Relaxed structures: Fm-3m AcH2(111) on R-3m PdCoO2(01-15)

4 cells of AcH2(111) on 3 of PdCoO2(01-15), with [10-1] along [31-4-1]; the film is strained by +1.3% and −0.7% in the plane and +0.1% along its normal. The learned potential PET-MAD placed the film on the substrate, for up to three pairs of terminations. DFT then relaxed up to 6 Å on each side of the interface, with the rest of the substrate held and the rest of the film rigid, and the same atoms of each slab alone.

The interface (16 Ac, 18 Co, 32 H, 36 O and 18 Pd atoms), relaxed in r2SCAN+rVV10:
120
Lattice="-4.2255 -7.1764 0 4.2255 -7.1764 0 0 0 38.4" pbc="T T F"
O -1.41 -9.588 7.344
O 1.407 -9.588 7.344
O -0.002 -2.412 7.344
Co -2.818 -8.421 7.562
Co -0.001 -8.421 7.562
Co 2.816 -8.421 7.562
O -1.409 -7.181 7.591
O 1.408 -7.181 7.591
O -0.001 -0.005 7.591
Pd -1.41 -11.152 8.51
Pd 1.407 -11.152 8.51
Pd -0.002 -3.976 8.51
Co -0.002 -14.111 9.447
O -2.817 -8.175 9.373
O 0 -8.175 9.373
O 2.817 -8.175 9.373
Co -1.41 -6.935 9.447
Co 1.407 -6.935 9.447
O -2.817 -5.682 9.577
O 0 -5.682 9.577
O 2.817 -5.682 9.577
Pd -0.001 -9.823 10.494
Pd -1.409 -2.647 10.494
Pd 1.408 -2.647 10.494
O 0 -13.961 11.351
O -1.408 -6.784 11.351
O 1.409 -6.784 11.351
Co -2.818 -5.547 11.473
Co -0.001 -5.547 11.473
Co 2.816 -5.547 11.473
O 0 -11.47 11.609
O -1.408 -4.293 11.609
O 1.409 -4.293 11.609
Pd -1.409 -8.426 12.481
Pd 1.409 -8.426 12.481
Pd 0 -1.25 12.481
O -2.816 -5.399 13.362
O -0.002 -5.399 13.362
O 2.816 -5.408 13.361
Co 0 -11.328 13.489
Co 1.408 -4.151 13.489
Co -1.409 -4.145 13.489
O -1.409 -10.08 13.608
O 1.41 -10.071 13.615
O -0.002 -2.895 13.615
Pd -2.821 -7.051 14.467
Pd 0.002 -7.052 14.466
Pd 2.817 -7.058 14.48
O -0.001 -11.197 15.374
O -1.409 -4.002 15.371
O 1.408 -4.02 15.374
Co -1.409 -9.911 15.493
Co 1.405 -9.922 15.503
Co 0.001 -2.745 15.504
O -2.825 -8.681 15.581
O 0.006 -8.681 15.58
O 2.816 -8.665 15.66
Pd -1.41 -5.693 16.449
Pd -0.025 -12.916 16.456
Pd 1.431 -5.74 16.454
O 1.375 -9.774 17.401
O -1.409 -9.603 17.373
O 0.032 -2.598 17.404
Co -2.825 -8.407 17.492
Co 0.006 -8.407 17.494
Co 2.815 -8.578 17.596
O -1.41 -7.218 17.745
O 1.451 -7.275 17.787
O -0.045 -0.1 17.79
Pd -1.41 -11.474 18.287
Pd 1.345 -11.696 18.39
Pd 0.06 -4.526 18.39
H 2.809 -8.814 19.21
H 0.765 -12.445 19.774
Ac 2.806 -6.454 19.827
H 0.624 -5.27 19.784
Ac -1.419 -6.49 20.134
H -1.424 -8.81 20.196
Ac 0.666 -9.863 20.287
Ac 0.712 -2.686 20.285
H -1.423 -11.079 21.238
H -3.586 -7.461 21.163
H 0.746 -7.464 21.163
H -1.422 -3.808 21.252
H -1.422 -6.266 22.842
H 2.804 -6.26 22.801
H 0.677 -9.848 22.864
H 0.704 -2.671 22.863
Ac -1.421 -11.044 23.699
Ac -3.564 -7.424 23.674
Ac 0.721 -7.425 23.674
Ac -1.423 -3.842 23.699
H 0.691 -12.197 24.557
H -1.422 -8.609 24.557
H 2.803 -8.609 24.557
H 0.691 -5.021 24.557
H -1.422 -11.027 26.265
H -3.535 -7.439 26.265
H 0.691 -7.439 26.265
H -1.422 -3.851 26.265
Ac 0.692 -12.201 27.056
Ac -1.42 -8.613 27.056
Ac 2.805 -8.613 27.056
Ac 0.692 -5.025 27.056
H 0.695 -9.79 27.937
H -1.417 -6.202 27.937
H 2.808 -6.202 27.937
H 0.696 -2.614 27.937
H 0.675 -12.197 29.612
H -1.438 -8.608 29.612
H 2.788 -8.608 29.612
H 0.675 -5.02 29.612
Ac 0.683 -9.788 30.424
Ac -1.43 -6.2 30.424
Ac 2.796 -6.2 30.424
Ac 0.683 -2.612 30.424
H -1.429 -10.975 31.177
H -3.542 -7.387 31.177
H 0.683 -7.387 31.177
H -1.429 -3.799 31.177

The strained slab of Fm-3m AcH2(111) alone (16 Ac and 32 H atoms), relaxed in r2SCAN+rVV10:
48
Lattice="-4.2255 -7.1764 0 4.2255 -7.1764 0 0 0 25.6" pbc="T T F"
H 0.675 -12.207 6.841
H -1.438 -8.619 6.84
H 2.788 -8.619 6.841
H 0.675 -5.031 6.841
Ac 0.675 -9.797 7.785
Ac -1.438 -6.209 7.785
Ac 2.788 -6.209 7.785
Ac 0.675 -2.621 7.785
H -1.438 -10.97 8.521
H -3.55 -7.382 8.521
H 0.675 -7.382 8.521
H -1.438 -3.794 8.521
H 0.675 -9.782 10.221
H -1.438 -6.194 10.221
H 2.788 -6.194 10.221
H 0.675 -2.606 10.221
Ac -1.438 -10.956 11.08
Ac -3.55 -7.367 11.08
Ac 0.675 -7.367 11.08
Ac -1.438 -3.779 11.08
H 0.675 -12.145 11.951
H -1.438 -8.557 11.951
H 2.788 -8.557 11.951
H 0.675 -4.969 11.951
H -1.437 -10.975 13.659
H -3.55 -7.387 13.659
H 0.675 -7.387 13.659
H -1.437 -3.799 13.659
Ac 0.677 -12.149 14.45
Ac -1.436 -8.561 14.45
Ac 2.79 -8.561 14.45
Ac 0.677 -4.973 14.45
H 0.68 -9.738 15.331
H -1.433 -6.149 15.331
H 2.793 -6.149 15.331
H 0.68 -2.561 15.331
H 0.66 -12.144 17.006
H -1.453 -8.556 17.006
H 2.773 -8.556 17.006
H 0.66 -4.968 17.006
Ac 0.668 -9.736 17.818
Ac -1.445 -6.147 17.818
Ac 2.78 -6.147 17.818
Ac 0.668 -2.559 17.818
H -1.445 -10.923 18.571
H -3.558 -7.335 18.571
H 0.668 -7.335 18.571
H -1.445 -3.747 18.571

The interface (16 Ac, 18 Co, 32 H, 36 O and 18 Pd atoms), relaxed in r2SCAN+rVV10:
120
Lattice="-4.2255 -7.1764 0 4.2255 -7.1764 0 0 0 38.4" pbc="T T F"
Pd -1.403 -11.126 7.186
Pd 1.414 -11.126 7.186
Pd 0.006 -3.949 7.186
O -2.819 -8.21 7.862
O -0.002 -8.21 7.862
O 2.815 -8.21 7.862
Co -0.001 -14.216 8.069
Co -1.41 -7.04 8.069
Co 1.407 -7.04 8.069
O -2.819 -5.755 8.123
O -0.001 -5.755 8.123
O 2.816 -5.755 8.123
Pd -0.001 -9.776 9.072
Pd -1.409 -2.599 9.072
Pd 1.408 -2.599 9.072
O -0.001 -13.979 9.906
O -1.409 -6.803 9.906
O 1.408 -6.803 9.906
Co -2.819 -5.551 10.022
Co -0.002 -5.551 10.022
Co 2.815 -5.551 10.022
O -0.001 -11.475 10.159
O -1.409 -4.298 10.159
O 1.408 -4.298 10.159
Pd -1.408 -8.441 11.05
Pd 1.408 -8.441 11.05
Pd 0 -1.264 11.05
O -2.817 -5.409 11.907
O 0 -5.409 11.907
O 2.817 -5.409 11.907
Co -0.001 -11.339 12.044
Co -1.41 -4.162 12.044
Co 1.407 -4.162 12.044
O -1.409 -10.085 12.169
O 1.408 -10.085 12.169
O 0 -2.908 12.169
Pd -2.817 -7.044 13.048
Pd 0 -7.044 13.048
Pd 2.817 -7.044 13.048
O -0.004 -11.201 13.927
O -1.405 -4.024 13.927
O 1.408 -4.012 13.923
Co 1.408 -9.95 14.05
Co -1.413 -9.943 14.059
Co 0.005 -2.767 14.06
O -2.817 -8.68 14.207
O -0.005 -8.698 14.163
O 2.823 -8.698 14.163
Pd 1.409 -5.678 14.999
Pd 0.01 -12.845 15.059
Pd -1.417 -5.668 15.06
O -1.41 -9.815 15.948
O 1.409 -9.815 15.93
O 0.003 -2.639 15.949
Co 2.819 -8.55 16.032
Co -0.001 -8.55 16.032
Co -2.816 -8.56 16.109
O 1.41 -7.322 16.065
O -1.421 -7.295 16.213
O 0.013 -0.119 16.213
Pd -1.413 -11.493 17.06
Pd 1.409 -11.476 17.073
Pd 0.005 -4.315 17.061
O 0.02 -8.445 17.906
O 2.799 -8.446 17.906
Co 1.409 -7.184 18.032
O -2.815 -8.49 18.073
Co -1.372 -7.165 18.132
Co 4.188 -7.168 18.132
O -2.817 -5.93 18.262
O 0.03 -5.904 18.279
O 2.787 -5.903 18.286
Ac -0.818 -9.726 19.677
H -1.137 -7.302 19.694
H 3.949 -7.306 19.688
Ac -0.661 -2.532 19.721
H 1.371 -3.659 20.086
H 1.377 -10.716 20.202
Ac 1.391 -5.989 20.398
Ac -2.831 -5.899 20.585
H 1.437 -8.456 21.099
H -2.837 -8.505 21.157
H -0.772 -12.031 21.263
H -0.672 -4.85 21.263
H -0.721 -9.751 22.858
H -0.703 -2.575 22.85
H 1.401 -6.149 22.995
H -2.825 -6.121 23.123
Ac 1.403 -8.582 23.63
Ac -2.825 -8.564 23.674
Ac -0.733 -12.132 23.8
Ac -0.692 -4.956 23.801
H 1.401 -10.975 24.602
H -0.712 -7.387 24.602
H 3.514 -7.387 24.602
H 1.401 -3.799 24.602
H -0.712 -12.145 26.31
H -2.824 -8.557 26.31
H 1.401 -8.557 26.31
H -0.712 -4.969 26.31
Ac 1.403 -10.971 27.101
Ac -0.71 -7.383 27.101
Ac 3.515 -7.383 27.101
Ac 1.403 -3.795 27.101
H -0.707 -9.794 27.983
H -2.82 -6.206 27.983
H 1.406 -6.206 27.983
H -0.707 -2.618 27.983
H 1.386 -10.976 29.657
H -0.727 -7.388 29.657
H 3.498 -7.388 29.657
H 1.386 -3.8 29.657
Ac -0.719 -9.796 30.469
Ac -2.832 -6.208 30.469
Ac 1.394 -6.208 30.469
Ac -0.719 -2.62 30.469
H -0.719 -12.197 31.222
H -2.832 -8.609 31.222
H 1.394 -8.609 31.222
H -0.719 -5.021 31.222
